Relaxed structures: R-3m TlBiS2(0001) on R-3c Al2O3(0001)

4 cells of TlBiS2(0001) on 3 of Al2O3(0001), with [11-20] along [10-10]; the film is strained by +0.3% and +0.3% in the plane and −0.3% along its normal. The learned potential PET-MAD placed the film on the substrate, for up to three pairs of terminations. DFT then relaxed up to 6 Å on each side of the interface, with the rest of the substrate held and the rest of the film rigid, and the same atoms of each slab alone.

The strained slab of R-3m TlBiS2(0001) alone (12 Bi, 24 S and 12 Tl atoms), relaxed in r2SCAN+rVV10:
48
Lattice="0 8.2256 0 -7.1236 -4.1128 0 0 0 34.56" pbc="T T F"
Tl -3.867 1.485 6.581
Tl -3.867 5.597 6.579
S -2.68 -0.573 8.338
S -2.68 3.54 8.338
S -6.118 -2.631 8.4
S -6.118 1.482 8.402
Bi -5.004 -0.569 9.917
Bi -5.004 3.546 9.917
Bi -1.44 1.49 9.953
Bi -1.44 5.603 9.953
S -3.744 1.478 11.505
S -0.295 3.535 11.475
S -3.744 5.591 11.506
S -0.295 7.648 11.475
Tl -6.173 -2.626 13.611
Tl -2.611 -0.57 13.611
Tl -6.173 1.486 13.611
Tl -2.611 3.543 13.611
S -4.986 -0.57 15.712
S -1.424 1.486 15.712
S -4.986 3.543 15.712
S -1.424 5.599 15.712
Bi -3.799 1.486 17.277
Bi -0.237 3.543 17.277
Bi -3.799 5.599 17.277
Bi -0.237 7.655 17.277
S -6.173 -2.626 18.842
S -2.611 -0.57 18.842
S -6.173 1.486 18.842
S -2.611 3.543 18.842
Tl -4.986 -0.57 20.943
Tl -1.424 1.486 20.943
Tl -4.986 3.543 20.943
Tl -1.424 5.599 20.943
S -3.885 1.486 23.034
S -3.885 5.598 23.034
S -0.162 3.539 23.068
S -0.162 7.652 23.068
Bi -6.168 -2.628 24.61
Bi -2.602 -0.571 24.621
Bi -6.168 1.485 24.61
Bi -2.602 3.542 24.621
S -1.5 1.486 26.148
S -1.5 5.599 26.148
S -4.908 -0.576 26.199
S -4.908 3.537 26.199
Tl -3.73 1.484 28.042
Tl -3.73 5.597 28.042
